Relaxed structures from a DFT study of Ti on Pt's site at the 1/2⟨110⟩ 60° dislocation in Pt (Fm-3m)

They can include metastable forms and reference structures, such as a clean host or a free molecule. Learned potentials proposed many of the starting structures, and made any amorphous part.

The defect in the dipole's cell (Pt629Ti), relaxed in PBEsol with the first 423 atoms held:
630
Lattice="42.2779 0 -0.6929 1.1936 27.1104 0.6847 0 0 8.3149" pbc="T T T"
Pt 40.86 10.074 -0.264
Pt 42.398 12.442 -0.335
Pt 39.259 14.587 -0.259
Pt 14.929 1.365 -0.198
Pt 39.349 7.726 -0.17
Pt 36.134 9.88 -0.16
Pt 37.696 12.225 -0.211
Pt 41.211 3.319 -0.053
Pt 37.839 5.403 -0.083
Pt 34.557 14.402 -0.139
Pt 34.724 0.798 -0.013
Pt 39.685 1.034 0.012
Pt 36.293 3.096 -0.031
Pt 32.961 19.008 -0.016
Pt 28.44 18.987 0.079
Pt 30.981 21.285 0.077
Pt 6.497 8.136 0.16
Pt 23.827 19.183 0.162
Pt 19.104 19.406 0.208
Pt 25.807 21.382 0.175
Pt 20.867 21.591 0.25
Pt 27.601 23.53 0.167
Pt 3.283 10.302 0.276
Pt 32.673 23.462 0.268
Pt 22.611 23.738 0.27
Pt 1.832 7.935 0.397
Pt 3.902 3.552 0.641
Pt 0.425 5.613 0.55
Pt 34.325 25.638 0.584
Pt 2.385 1.282 0.67
Pt 5.384 5.79 0.67
Pt 7.409 1.505 0.841
Pt 36.349 21.351 0.757
Pt 37.831 23.591 0.782
Pt 42.799 23.824 0.782
Pt 39.347 25.862 0.753
Pt 41.306 21.53 0.872
Pt 39.896 19.208 1.022
Pt 40.049 12.33 1.115
Pt 41.607 14.702 1.062
Pt 38.444 16.842 1.143
Pt 12.444 1.446 1.191
Pt 9.064 3.68 1.159
Pt 41.734 7.829 1.162
Pt 38.498 9.97 1.181
Pt 35.341 12.139 1.224
Pt 36.91 14.479 1.191
Pt 14.135 3.605 1.255
Pt 40.266 5.507 1.277
Pt 10.762 5.854 1.346
Pt 36.963 7.631 1.253
Pt 13.284 8.148 1.343
Pt 33.757 16.672 1.294
Pt 35.228 19.006 1.259
Pt 37.2 0.908 1.405
Pt 42.171 1.156 1.377
Pt 38.747 3.204 1.353
Pt 8.763 8.133 1.436
Pt 30.706 18.963 1.42
Pt 2.049 26.11 1.411
Pt 7.009 26.345 1.436
Pt 10.299 10.499 1.458
Pt 11.866 12.784 1.473
Pt 13.451 15.044 1.499
Pt 8.742 15.061 1.545
Pt 15.062 17.283 1.539
Pt 10.327 17.362 1.539
Pt 26.149 19.072 1.509
Pt 7.154 19.589 1.536
Pt 28.346 21.308 1.51
Pt 3.893 21.74 1.505
Pt 8.726 21.892 1.52
Pt 30.121 23.47 1.534
Pt 5.439 24.047 1.453
Pt 5.625 10.413 1.583
Pt 7.17 12.741 1.56
Pt 4.032 14.919 1.631
Pt 5.595 17.263 1.58
Pt 21.477 19.298 1.577
Pt 2.381 19.417 1.591
Pt 16.719 19.502 1.596
Pt 11.931 19.631 1.558
Pt 33.658 21.317 1.557
Pt 23.322 21.483 1.603
Pt 13.566 21.857 1.617
Pt 25.098 23.625 1.606
Pt 10.327 24.161 1.561
Pt 4.186 8.041 1.68
Pt 0.937 10.184 1.742
Pt 2.468 12.557 1.679
Pt 0.869 17.07 1.684
Pt 18.426 21.693 1.653
Pt 20.14 23.853 1.695
Pt 15.229 24.049 1.711
Pt 11.971 26.372 1.709
Pt 16.908 26.219 1.792
Pt 2.878 5.714 1.933
Pt 1.406 3.435 2.005
Pt 35.275 23.471 2.022
Pt 4.893 1.414 2.082
Pt 36.84 25.73 2.113
Pt 41.839 25.987 2.124
Pt 6.46 3.672 2.175
Pt 40.326 23.708 2.189
Pt 42.273 19.314 2.337
Pt 38.853 21.428 2.261
Pt 42.398 12.442 2.437
Pt 40.791 16.959 2.449
Pt 9.943 1.492 2.474
Pt 40.859 10.074 2.507
Pt 39.259 14.587 2.513
Pt 37.541 19.102 2.509
Pt 14.929 1.365 2.573
Pt 8.079 5.824 2.644
Pt 39.349 7.726 2.602
Pt 36.134 9.88 2.612
Pt 37.696 12.225 2.561
Pt 34.557 14.402 2.632
Pt 36.102 16.73 2.608
Pt 36.293 3.096 2.741
Pt 41.211 3.319 2.719
Pt 11.615 3.668 2.662
Pt 37.839 5.403 2.688
Pt 13.394 5.828 2.683
Pt 34.724 0.798 2.759
Pt 39.685 1.034 2.783
Pt 11.017 8.177 2.773
Pt 12.629 10.482 2.798
Pt 14.214 12.732 2.826
Pt 32.961 19.008 2.756
Pt 30.98 21.285 2.848
Pt 2.986 23.939 2.84
Pt 4.534 26.236 2.789
Pt 6.497 8.136 2.932
Pt 7.97 10.47 2.898
Pt 9.519 12.784 2.899
Pt 15.803 14.967 2.87
Pt 11.096 15.078 2.904
Pt 17.423 17.193 2.923
Pt 7.96 17.331 2.938
Pt 12.695 17.344 2.923
Pt 28.44 18.987 2.851
Pt 23.827 19.183 2.934
Pt 4.767 19.512 2.939
Pt 9.541 19.634 2.925
Pt 25.807 21.382 2.947
Pt 1.466 21.637 2.916
Pt 6.312 21.83 2.886
Pt 11.142 21.902 2.95
Pt 27.601 23.53 2.939
Pt 7.883 24.131 2.87
Pt 9.486 26.403 2.935
Pt 3.283 10.302 3.048
Pt 4.817 12.664 3.001
Pt 6.387 15.004 2.968
Pt 3.231 17.173 3.01
Pt 19.104 19.406 2.98
Pt 14.325 19.58 2.967
Pt 20.867 21.591 3.021
Pt 15.994 21.783 3.035
Pt 32.672 23.462 3.04
Pt 22.611 23.738 3.042
Pt 12.779 24.121 3.044
Pt 1.679 14.814 3.077
Pt 17.681 23.958 3.103
Pt 1.832 7.935 3.169
Pt 14.443 26.308 3.173
Pt 0.425 5.613 3.322
Pt 2.385 1.282 3.441
Pt 3.902 3.552 3.412
Pt 5.385 5.79 3.442
Pt 34.325 25.638 3.356
Pt 36.348 21.351 3.529
Pt 39.347 25.862 3.524
Pt 7.409 1.505 3.613
Pt 41.306 21.53 3.643
Pt 37.831 23.591 3.554
Pt 42.799 23.824 3.553
Pt 41.607 14.702 3.833
Pt 39.896 19.208 3.794
Pt 9.064 3.68 3.931
Pt 41.734 7.829 3.933
Pt 40.049 12.33 3.886
Pt 38.444 16.842 3.915
Pt 12.444 1.446 3.963
Pt 14.135 3.605 4.027
Pt 40.266 5.507 4.048
Pt 36.963 7.631 4.025
Pt 38.498 9.97 3.953
Pt 35.341 12.139 3.996
Pt 36.91 14.479 3.962
Pt 35.228 19.006 4.031
Pt 42.171 1.156 4.149
Pt 38.747 3.204 4.125
Pt 10.763 5.854 4.118
Pt 13.284 8.148 4.114
Pt 33.757 16.672 4.065
Pt 37.2 0.908 4.177
Pt 8.763 8.133 4.208
Pt 10.299 10.499 4.23
Pt 11.866 12.784 4.245
Pt 30.706 18.963 4.192
Pt 5.439 24.047 4.225
Pt 2.049 26.11 4.182
Pt 7.009 26.345 4.208
Pt 7.17 12.741 4.331
Pt 13.451 15.044 4.271
Pt 8.742 15.061 4.316
Pt 15.062 17.283 4.311
Pt 10.327 17.362 4.311
Pt 26.149 19.072 4.281
Pt 21.477 19.298 4.349
Pt 7.153 19.589 4.308
Pt 11.931 19.631 4.33
Pt 28.345 21.308 4.282
Pt 33.657 21.317 4.329
Pt 3.893 21.74 4.277
Pt 8.726 21.892 4.292
Pt 30.12 23.47 4.306
Pt 10.327 24.161 4.332
Pt 5.625 10.413 4.355
Pt 2.468 12.557 4.45
Pt 4.032 14.919 4.403
Pt 5.595 17.263 4.352
Pt 2.381 19.417 4.362
Pt 16.719 19.502 4.367
Pt 23.322 21.483 4.375
Pt 18.426 21.693 4.425
Pt 13.566 21.857 4.389
Pt 25.097 23.625 4.377
Pt 4.186 8.041 4.452
Pt 0.937 10.184 4.514
Pt 0.869 17.07 4.456
Pt 20.14 23.853 4.467
Pt 15.229 24.049 4.482
Pt 11.971 26.372 4.48
Pt 16.908 26.219 4.564
Pt 2.878 5.714 4.705
Pt 1.406 3.435 4.777
Pt 35.275 23.471 4.794
Pt 4.894 1.414 4.854
Pt 6.46 3.672 4.947
Pt 36.84 25.729 4.884
Pt 41.839 25.987 4.895
Pt 38.853 21.428 5.033
Pt 40.325 23.708 4.96
Pt 42.273 19.314 5.109
Pt 9.943 1.492 5.246
Pt 42.398 12.442 5.208
Pt 40.791 16.959 5.22
Pt 14.929 1.365 5.345
Pt 40.859 10.074 5.279
Pt 37.696 12.225 5.332
Pt 39.259 14.587 5.284
Pt 37.541 19.102 5.281
Pt 11.615 3.668 5.433
Pt 8.079 5.824 5.416
Pt 39.349 7.726 5.373
Pt 36.134 9.88 5.384
Pt 34.557 14.402 5.404
Pt 36.102 16.73 5.38
Pt 34.724 0.798 5.53
Pt 36.293 3.096 5.513
Pt 41.211 3.319 5.491
Pt 37.839 5.403 5.46
Pt 13.394 5.828 5.455
Pt 11.017 8.177 5.545
Pt 32.961 19.008 5.528
Pt 39.685 1.034 5.555
Pt 12.629 10.482 5.569
Pt 14.214 12.732 5.597
Pt 15.803 14.967 5.641
Pt 28.44 18.987 5.622
Pt 30.98 21.285 5.62
Pt 2.986 23.939 5.612
Pt 7.883 24.131 5.642
Pt 4.534 26.236 5.56
Pt 6.497 8.136 5.703
Pt 7.97 10.47 5.67
Pt 9.519 12.784 5.67
Pt 6.387 15.004 5.739
Pt 11.096 15.078 5.675
Pt 17.423 17.193 5.695
Pt 7.96 17.331 5.71
Pt 12.695 17.344 5.695
Pt 23.827 19.183 5.705
Pt 4.767 19.512 5.711
Pt 9.541 19.634 5.697
Pt 14.325 19.58 5.739
Pt 25.806 21.382 5.718
Pt 1.465 21.637 5.688
Pt 6.312 21.83 5.658
Pt 11.142 21.902 5.722
Pt 27.6 23.529 5.711
Pt 9.486 26.403 5.706
Pt 3.283 10.302 5.819
Pt 4.817 12.664 5.772
Pt 1.679 14.814 5.848
Pt 3.231 17.173 5.782
Pt 19.104 19.406 5.751
Pt 20.867 21.591 5.793
Pt 15.994 21.783 5.807
Pt 32.672 23.462 5.812
Pt 22.61 23.738 5.813
Pt 12.779 24.121 5.815
Pt 1.832 7.935 5.94
Pt 17.68 23.958 5.875
Pt 14.443 26.308 5.944
Pt 0.425 5.613 6.093
Pt 34.325 25.638 6.127
Pt 2.385 1.282 6.213
Pt 3.902 3.552 6.184
Pt 5.385 5.79 6.213
Pt 36.348 21.351 6.3
Pt 37.831 23.591 6.326
Pt 42.799 23.824 6.325
Pt 39.347 25.862 6.296
Pt 7.409 1.505 6.384
Pt 41.306 21.53 6.415
Pt 41.607 14.702 6.605
Pt 39.896 19.208 6.565
Pt 12.444 1.446 6.735
Pt 9.064 3.68 6.702
Pt 41.734 7.829 6.705
Pt 38.498 9.97 6.725
Pt 40.049 12.33 6.658
Pt 36.91 14.479 6.734
Pt 38.444 16.842 6.686
Pt 14.135 3.605 6.798
Pt 40.266 5.507 6.82
Pt 36.963 7.631 6.797
Pt 35.341 12.139 6.768
Pt 33.757 16.672 6.837
Pt 35.228 19.006 6.802
Pt 37.2 0.908 6.948
Pt 42.171 1.156 6.921
Pt 38.747 3.204 6.897
Pt 10.762 5.854 6.889
Pt 13.284 8.148 6.886
Pt 8.763 8.133 6.98
Pt 10.299 10.499 7.002
Pt 11.866 12.784 7.017
Pt 13.451 15.044 7.042
Pt 30.706 18.962 6.963
Pt 3.893 21.74 7.048
Pt 5.439 24.047 6.996
Pt 2.049 26.11 6.954
Pt 7.009 26.345 6.979
Pt 5.625 10.413 7.126
Pt 7.17 12.741 7.103
Pt 8.742 15.061 7.088
Pt 5.595 17.263 7.123
Pt 15.062 17.283 7.083
Pt 10.327 17.362 7.083
Pt 26.149 19.072 7.053
Pt 21.477 19.298 7.12
Pt 2.381 19.417 7.134
Pt 16.719 19.502 7.139
Pt 7.153 19.589 7.08
Pt 11.931 19.631 7.101
Pt 28.345 21.308 7.054
Pt 33.657 21.317 7.101
Pt 23.322 21.483 7.147
Pt 8.726 21.892 7.063
Pt 30.12 23.47 7.078
Pt 25.097 23.625 7.149
Pt 10.327 24.161 7.104
Pt 4.186 8.041 7.224
Pt 2.468 12.557 7.222
Pt 4.032 14.919 7.174
Pt 0.869 17.07 7.227
Pt 18.426 21.693 7.196
Pt 13.566 21.857 7.16
Pt 20.14 23.853 7.239
Pt 0.937 10.184 7.286
Pt 15.229 24.049 7.254
Pt 16.908 26.219 7.336
Pt 11.971 26.372 7.252
Pt 1.406 3.435 7.549
Pt 2.878 5.714 7.477
Pt 4.893 1.414 7.625
Pt 35.275 23.471 7.566
Pt 6.46 3.672 7.718
Pt 40.325 23.708 7.732
Pt 36.84 25.729 7.656
Pt 41.839 25.987 7.667
Pt 38.853 21.428 7.804
Pt 42.273 19.314 7.88
Pt 9.943 1.492 8.018
Pt 40.791 16.959 7.992
Pt 37.541 19.102 8.053
Pt 11.615 3.668 8.205
Pt 8.079 5.824 8.187
Pt 13.393 5.828 8.227
Pt 36.102 16.73 8.152
Pt 11.017 8.177 8.317
Pt 12.629 10.482 8.341
Pt 4.533 26.236 8.332
Pt 7.97 10.47 8.442
Pt 14.214 12.732 8.369
Pt 9.519 12.784 8.442
Pt 15.803 14.967 8.413
Pt 11.096 15.078 8.447
Pt 6.312 21.83 8.429
Pt 2.986 23.939 8.384
Pt 7.883 24.131 8.414
Pt 4.817 12.664 8.544
Pt 6.387 15.004 8.511
Pt 17.423 17.193 8.467
Pt 7.96 17.331 8.482
Pt 12.695 17.344 8.467
Pt 4.767 19.512 8.483
Pt 9.541 19.634 8.468
Pt 14.325 19.58 8.511
Pt 1.465 21.637 8.46
Pt 11.142 21.902 8.493
Pt 9.485 26.403 8.478
Pt 1.679 14.814 8.62
Pt 3.231 17.173 8.554
Pt 15.994 21.783 8.578
Pt 17.68 23.958 8.647
Pt 12.779 24.121 8.587
Pt 14.443 26.308 8.716
Pt 24.831 0.916 -0.367
Pt 29.761 0.767 -0.282
Pt 19.888 1.142 -0.292
Pt 26.507 3.082 -0.286
Pt 28.151 5.293 -0.186
Pt 23.307 5.445 -0.223
Pt 31.4 2.982 -0.139
Pt 33.005 5.249 -0.096
Pt 29.809 7.509 -0.142
Pt 25.01 7.639 -0.124
Pt 34.581 7.553 -0.112
Pt 31.403 9.777 -0.118
Pt 26.669 9.856 -0.126
Pt 28.278 12.093 -0.08
Pt 32.985 12.08 -0.123
Pt 23.576 12.281 -0.056
Pt 29.861 14.354 -0.053
Pt 25.168 14.494 0.009
Pt 31.428 16.641 -0.038
Pt 20.491 14.741 0.06
Pt 26.768 16.724 0.053
Pt 22.111 16.966 0.122
Pt 29.294 25.687 0.234
Pt 24.327 25.876 0.279
Pt 19.376 26.112 0.375
Pt 27.29 0.829 1.027
Pt 22.362 1.025 1.048
Pt 17.408 1.26 1.142
Pt 24.057 3.19 1.101
Pt 28.947 3.02 1.152
Pt 19.131 3.398 1.153
Pt 30.586 5.24 1.243
Pt 25.725 5.389 1.192
Pt 20.888 5.553 1.179
Pt 15.934 5.751 1.247
Pt 27.369 7.56 1.246
Pt 22.657 7.732 1.233
Pt 32.246 0.741 1.261
Pt 33.846 3.011 1.324
Pt 35.419 5.311 1.309
Pt 32.188 7.506 1.27
Pt 17.899 7.949 1.264
Pt 29.025 9.788 1.269
Pt 33.767 9.81 1.255
Pt 24.314 9.903 1.281
Pt 19.616 10.168 1.298
Pt 25.924 12.146 1.32
Pt 30.631 12.061 1.289
Pt 32.21 14.357 1.292
Pt 14.958 10.408 1.368
Pt 21.239 12.391 1.354
Pt 16.56 12.637 1.41
Pt 27.513 14.398 1.366
Pt 22.83 14.611 1.422
Pt 29.096 16.657 1.394
Pt 18.15 14.86 1.466
Pt 24.441 16.834 1.476
Pt 19.772 17.083 1.527
Pt 26.806 25.771 1.622
Pt 31.793 25.648 1.724
Pt 21.85 25.993 1.714
Pt 24.826 0.924 2.406
Pt 29.759 0.767 2.488
Pt 19.877 1.132 2.478
Pt 26.498 3.103 2.493
Pt 21.59 3.273 2.501
Pt 31.398 2.983 2.634
Pt 16.643 3.509 2.587
Pt 28.165 5.28 2.581
Pt 23.339 5.477 2.553
Pt 18.426 5.653 2.591
Pt 29.784 7.506 2.636
Ti 25.012 7.641 2.606
Pt 20.265 7.839 2.619
Pt 26.647 9.811 2.648
Pt 32.985 12.079 2.648
Pt 33.003 5.249 2.675
Pt 34.576 7.552 2.657
Pt 15.575 8.061 2.684
Pt 31.395 9.775 2.653
Pt 21.951 10.05 2.664
Pt 17.285 10.294 2.716
Pt 28.283 12.098 2.692
Pt 23.581 12.252 2.719
Pt 29.866 14.364 2.718
Pt 31.429 16.643 2.734
Pt 18.901 12.515 2.767
Pt 25.169 14.481 2.779
Pt 20.491 14.738 2.831
Pt 26.767 16.721 2.824
Pt 22.111 16.96 2.891
Pt 29.291 25.691 3.004
Pt 24.327 25.877 3.05
Pt 19.373 26.11 3.146
Pt 27.289 0.83 3.795
Pt 22.359 1.023 3.82
Pt 17.408 1.26 3.916
Pt 28.948 3.019 3.929
Pt 24.054 3.188 3.871
Pt 19.129 3.397 3.924
Pt 25.724 5.387 3.925
Pt 20.884 5.55 3.947
Pt 32.246 0.741 4.032
Pt 30.584 5.241 4.019
Pt 15.933 5.751 4.017
Pt 32.188 7.506 4.039
Pt 27.371 7.554 3.982
Pt 22.658 7.726 3.97
Pt 17.899 7.949 4.031
Pt 29.023 9.786 4.038
Pt 33.767 9.81 4.025
Pt 24.313 9.904 4.019
Pt 33.846 3.011 4.095
Pt 35.419 5.311 4.079
Pt 19.615 10.168 4.075
Pt 14.958 10.408 4.14
Pt 25.924 12.146 4.087
Pt 30.63 12.06 4.059
Pt 21.24 12.389 4.129
Pt 27.512 14.396 4.137
Pt 32.21 14.357 4.065
Pt 16.56 12.637 4.181
Pt 22.83 14.611 4.191
Pt 18.15 14.86 4.237
Pt 29.096 16.655 4.167
Pt 24.441 16.835 4.246
Pt 19.772 17.084 4.297
Pt 26.804 25.771 4.392
Pt 31.793 25.648 4.494
Pt 21.849 25.992 4.487
Pt 24.828 0.916 5.177
Pt 19.887 1.141 5.25
Pt 29.762 0.767 5.259
Pt 26.508 3.077 5.271
Pt 21.596 3.281 5.274
Pt 23.304 5.44 5.327
Pt 25.011 7.629 5.329
Pt 31.4 2.983 5.407
Pt 16.641 3.509 5.359
Pt 33.005 5.249 5.445
Pt 28.151 5.291 5.351
Pt 18.414 5.652 5.362
Pt 29.808 7.508 5.414
Pt 34.581 7.553 5.427
Pt 20.241 7.837 5.398
Pt 31.403 9.776 5.424
Pt 26.667 9.85 5.423
Pt 21.963 10.042 5.432
Pt 32.985 12.08 5.419
Pt 15.571 8.059 5.454
Pt 17.285 10.294 5.488
Pt 28.277 12.09 5.463
Pt 23.577 12.276 5.496
Pt 18.901 12.517 5.539
Pt 29.861 14.353 5.489
Pt 31.427 16.641 5.505
Pt 25.167 14.494 5.551
Pt 20.49 14.742 5.601
Pt 26.767 16.724 5.595
Pt 22.111 16.966 5.661
Pt 29.292 25.687 5.773
Pt 24.325 25.876 5.822
Pt 19.375 26.112 5.919
Pt 27.301 0.808 6.568
Pt 22.362 1.023 6.592
Pt 24.059 3.175 6.643
Pt 17.41 1.26 6.687
Pt 28.948 3.021 6.698
Pt 19.126 3.397 6.696
Pt 25.729 5.364 6.716
Pt 20.865 5.548 6.721
Pt 32.247 0.74 6.804
Pt 30.586 5.241 6.789
Pt 15.926 5.75 6.79
Pt 32.211 7.507 6.812
Pt 27.394 7.563 6.772
Pt 22.633 7.726 6.76
Pt 17.878 7.948 6.805
Pt 29.037 9.791 6.811
Pt 33.771 9.814 6.798
Pt 24.311 9.932 6.807
Pt 19.617 10.17 6.843
Pt 30.632 12.06 6.831
Pt 32.208 14.356 6.836
Pt 33.847 3.011 6.867
Pt 35.419 5.312 6.851
Pt 14.958 10.407 6.912
Pt 25.922 12.168 6.862
Pt 21.24 12.395 6.899
Pt 27.513 14.402 6.909
Pt 29.097 16.654 6.938
Pt 16.559 12.637 6.953
Pt 22.825 14.633 6.964
Pt 18.15 14.861 7.009
Pt 24.443 16.843 7.019
Pt 19.772 17.084 7.069
Pt 26.804 25.766 7.164
Pt 31.792 25.649 7.266
Pt 21.849 25.994 7.258
Pt 21.598 3.283 8.045
Pt 16.642 3.51 8.131
Pt 18.416 5.653 8.136
Pt 20.24 7.837 8.155
Pt 15.572 8.06 8.23
Pt 21.963 10.045 8.209
Pt 17.285 10.294 8.26
Pt 18.9 12.517 8.309

The defect in the perfect supercell (Pt242Ti), relaxed in PBEsol with the first 39 atoms held:
243
Lattice="21.6026 0 1.3858 12.0015 20.3671 1.3858 0 0 8.3149" pbc="T T T"
Pt 7.201 6.789 1.386
Pt 8.801 9.052 1.386
Pt 8.001 4.526 2.772
Pt 9.601 6.789 2.772
Pt 6.401 9.052 2.772
Pt 11.201 9.052 2.772
Pt 25.603 9.052 2.772
Pt 17.602 11.315 2.772
Pt 22.403 11.315 2.772
Pt 19.202 13.578 2.772
Pt 20.803 15.841 2.772
Pt 7.201 6.789 4.157
Pt 8.801 9.052 4.157
Pt 20.002 11.315 4.157
Pt 21.603 13.578 4.157
Pt 8.001 4.526 5.543
Pt 9.601 6.789 5.543
Pt 6.401 9.052 5.543
Pt 11.201 9.052 5.543
Pt 25.603 9.052 5.543
Pt 17.602 11.315 5.543
Pt 22.403 11.315 5.543
Pt 19.202 13.578 5.543
Pt 20.803 15.841 5.543
Pt 7.201 6.789 6.929
Pt 8.801 9.052 6.929
Pt 20.002 11.315 6.929
Pt 21.603 13.578 6.929
Pt 8.001 4.526 8.315
Pt 9.601 6.789 8.315
Pt 6.401 9.052 8.315
Pt 11.201 9.052 8.315
Pt 25.603 9.052 8.315
Pt 17.602 11.315 8.315
Pt 22.403 11.315 8.315
Pt 19.202 13.578 8.315
Pt 20.803 15.841 8.315
Pt 20.002 11.315 9.701
Pt 21.603 13.578 9.701
Pt 2.411 -0.001 1.393
Pt 7.207 0.001 1.385
Pt 12.004 0.001 1.383
Pt 16.839 0.001 1.368
Pt 18.414 2.229 1.367
Pt 4 2.26 1.386
Pt 8.803 2.266 1.385
Pt 13.605 2.261 1.387
Pt 5.599 4.524 1.385
Pt 10.404 4.527 1.386
Pt 15.206 4.525 1.387
Pt 12.002 6.788 1.385
Pt 16.803 6.788 1.384
Pt 13.6 9.053 1.386
Pt 10.401 11.318 1.386
Pt 15.203 11.315 1.386
Pt 12.001 13.58 1.385
Pt 13.598 15.843 1.389
Pt 19.203 0 2.727
Pt 4.822 0 2.772
Pt 9.599 0 2.77
Pt 14.395 0.001 2.777
Pt 1.602 2.26 2.773
Pt 6.405 2.266 2.772
Pt 11.203 2.264 2.771
Pt 16.014 2.255 2.768
Pt 20.804 2.264 2.775
Pt 3.2 4.524 2.772
Pt 12.806 4.524 2.772
Pt 17.6 4.534 2.776
Pt 22.402 4.525 2.771
Pt 4.8 6.788 2.772
Pt 14.402 6.789 2.77
Pt 19.201 6.787 2.77
Pt 24.003 6.788 2.771
Pt 20.803 9.05 2.771
Pt 16.001 9.057 2.77
Pt 8.001 11.318 2.771
Pt 12.802 11.311 2.771
Pt 27.204 11.314 2.772
Pt 9.603 13.58 2.772
Pt 14.402 13.579 2.771
Pt 24.002 13.58 2.772
Pt 28.805 13.582 2.772
Pt 11.205 15.833 2.779
Pt 15.999 15.844 2.773
Pt 25.608 15.845 2.771
Pt 30.407 15.858 2.771
Pt 12.791 18.113 2.769
Pt 17.604 18.104 2.771
Pt 22.407 18.105 2.771
Pt 27.219 18.112 2.769
Pt 31.995 18.138 2.754
Pt 2.408 -0.001 4.152
Pt 7.203 0 4.16
Pt 11.981 0 4.157
Pt 21.592 0.003 4.158
Pt 3.999 2.259 4.158
Pt 8.802 2.264 4.158
Pt 13.604 2.26 4.157
Pt 18.41 2.255 4.157
Pt 5.598 4.525 4.158
Pt 10.403 4.526 4.157
Pt 15.206 4.524 4.156
Pt 19.999 4.527 4.157
Pt 12.002 6.787 4.157
Pt 16.795 6.809 4.157
Pt 21.602 6.788 4.157
Pt 13.602 9.05 4.157
Pt 18.404 9.056 4.157
Pt 23.202 9.051 4.158
Pt 10.399 11.312 4.158
Pt 15.201 11.318 4.158
Pt 24.803 11.316 4.157
Pt 12.008 13.559 4.159
Pt 16.801 13.58 4.158
Pt 26.404 13.58 4.157
Pt 13.598 15.844 4.158
Pt 18.401 15.842 4.158
Pt 23.206 15.843 4.157
Pt 28.005 15.843 4.157
Pt 15.2 18.107 4.158
Pt 20.002 18.103 4.157
Pt 24.805 18.108 4.157
Pt 29.604 18.103 4.16
Pt 4.798 -0.001 5.546
Pt 9.595 -0.001 5.545
Pt 14.392 0.001 5.537
Pt 1.585 2.255 5.546
Pt 6.397 2.262 5.545
Pt 11.2 2.263 5.544
Pt 16.013 2.254 5.545
Pt 20.802 2.264 5.541
Pt 3.196 4.523 5.544
Pt 12.805 4.524 5.542
Pt 17.599 4.534 5.536
Pt 22.401 4.524 5.544
Pt 4.802 6.788 5.542
Pt 14.402 6.789 5.544
Pt 19.2 6.787 5.543
Pt 24.002 6.788 5.544
Pt 20.802 9.05 5.543
Pt 16.001 9.056 5.544
Pt 8.001 11.318 5.544
Pt 12.803 11.31 5.545
Pt 27.204 11.316 5.543
Pt 9.603 13.58 5.545
Pt 14.402 13.578 5.545
Pt 24.004 13.58 5.543
Pt 28.805 13.579 5.543
Pt 11.204 15.833 5.538
Pt 15.998 15.844 5.543
Pt 25.604 15.844 5.543
Pt 30.407 15.84 5.544
Pt 12.79 18.112 5.547
Pt 17.601 18.104 5.544
Pt 22.399 18.101 5.543
Pt 27.202 18.108 5.543
Pt 31.996 18.112 5.544
Pt 28.815 20.364 5.543
Pt 19.202 0 5.588
Pt 7.2 -0.001 6.93
Pt 12.002 0.001 6.93
Pt 16.837 0.001 6.946
Pt 21.566 -0.001 6.947
Pt 18.412 2.229 6.946
Pt 3.99 2.258 6.93
Pt 8.799 2.264 6.93
Pt 13.603 2.261 6.927
Pt 5.597 4.524 6.929
Pt 10.403 4.526 6.929
Pt 15.205 4.525 6.926
Pt 19.999 4.51 6.93
Pt 12.002 6.788 6.929
Pt 16.803 6.788 6.93
Pt 21.601 6.785 6.929
Pt 18.403 9.049 6.929
Pt 13.6 9.053 6.929
Pt 23.202 9.053 6.928
Pt 10.401 11.318 6.931
Pt 15.203 11.314 6.93
Pt 24.803 11.316 6.929
Pt 12.001 13.579 6.931
Pt 16.801 13.579 6.929
Pt 26.404 13.579 6.93
Pt 13.598 15.842 6.928
Pt 18.4 15.84 6.929
Pt 23.205 15.843 6.93
Pt 28.004 15.843 6.93
Pt 15.198 18.106 6.928
Pt 20.001 18.102 6.93
Pt 24.804 18.107 6.929
Pt 29.603 18.104 6.925
Pt 4.8 -0.001 8.314
Pt 9.602 0.001 8.314
Pt 14.418 0.004 8.315
Ti 19.202 0 8.314
Pt 20.775 2.225 8.316
Pt 1.586 2.255 8.314
Pt 6.399 2.262 8.315
Pt 11.203 2.264 8.315
Pt 16 2.264 8.314
Pt 3.197 4.523 8.315
Pt 12.807 4.524 8.315
Pt 17.605 4.51 8.314
Pt 22.406 4.531 8.315
Pt 4.802 6.788 8.316
Pt 14.402 6.789 8.314
Pt 19.203 6.778 8.314
Pt 24.008 6.797 8.315
Pt 20.802 9.049 8.315
Pt 16.002 9.051 8.314
Pt 8.002 11.318 8.315
Pt 12.801 11.316 8.316
Pt 27.203 11.313 8.314
Pt 9.601 13.589 8.316
Pt 14.401 13.578 8.316
Pt 24.002 13.58 8.314
Pt 28.804 13.582 8.316
Pt 15.997 15.843 8.315
Pt 25.607 15.844 8.315
Pt 11.199 15.857 8.316
Pt 30.406 15.858 8.317
Pt 12.804 18.103 8.316
Pt 17.601 18.104 8.315
Pt 22.405 18.105 8.315
Pt 27.218 18.113 8.316
Pt 31.993 18.138 8.333
Pt 14.385 20.364 8.316
Pt 21.568 -0.001 9.683
Pt 20 4.51 9.699
Pt 21.602 6.785 9.7
Pt 18.403 9.049 9.699
Pt 23.203 9.054 9.701
Pt 24.803 11.315 9.701
Pt 16.801 13.579 9.701
Pt 26.398 13.57 9.7
Pt 18.401 15.841 9.701
Pt 23.207 15.844 9.701
Pt 28.001 15.837 9.701
Pt 15.201 18.106 9.703
Pt 20.005 18.103 9.7
Pt 24.814 18.109 9.7
Pt 29.632 18.143 9.7
